Relaxed point defects in LaCeN2 (R-3m)

Each is one defect in a periodic cell, named by the atoms that it adds and removes. Nearby atoms may have rearranged, and its site needn't be the most stable one. Unless it was free, the lattice is the bulk crystal's, which may come from another functional.

O in place of one N atom (Ce14La14N27O, net moment 0.2 μB), relaxed in r2SCAN:
56
Lattice="7.308 6.3289 0 1.827 -9.4934 0 -1.827 7.3837 -11.9964" pbc="T T T"
La -1.822 7.387 -11.994
N 1.828 -1.054 -10.376
N 0.008 2.087 -10.372
N 3.678 2.129 -10.371
N 1.808 5.286 -10.371
N 5.489 5.274 -10.375
N 3.659 8.442 -10.383
N 5.486 11.609 -10.376
Ce 0.006 0.032 -9.009
Ce 3.657 -0.004 -8.996
Ce 1.831 3.167 -8.993
Ce 5.459 3.153 -9.009
Ce 0.03 6.316 -9.009
Ce 3.665 6.333 -8.996
Ce 5.481 9.501 -8.996
N 3.644 -2.106 -7.604
N 1.821 1.045 -7.604
N 5.494 1.069 -7.605
N -0.001 4.237 -7.604
N 3.674 4.219 -7.605
O 7.313 4.222 -7.559
N 5.492 7.373 -7.605
La 5.485 -1.052 -5.999
La 1.842 -1.047 -5.979
La 0.004 2.115 -5.995
La 3.656 2.111 -5.996
La 7.312 2.1 -5.979
La 1.834 5.275 -5.996
La 5.475 5.283 -5.979
N 1.826 -3.157 -4.402
N 0.004 -0.004 -4.402
N 3.631 -0.017 -4.414
N 7.311 0.036 -4.414
N 1.831 3.166 -4.385
N 5.492 3.17 -4.403
N 3.689 6.317 -4.414
Ce 1.834 -5.271 -2.997
Ce 3.657 -2.108 -2.997
Ce 7.313 -2.107 -2.997
Ce 1.83 1.059 -2.996
Ce 5.485 1.058 -2.999
Ce 3.659 4.22 -2.997
Ce 7.313 4.222 -2.994
N 1.835 -7.38 -1.608
N 3.659 -4.217 -1.606
N 1.833 -1.06 -1.607
N 5.485 -1.052 -1.613
N 3.658 2.111 -1.609
N 7.309 2.111 -1.608
N 5.483 5.283 -1.607
La 3.662 -6.325 -0.002
La 1.831 -3.166 -0.002
La 5.483 -3.159 -0.003
La 3.659 0.003 -0.003
La 7.311 0.003 -0.003
La 5.486 3.165 -0.002
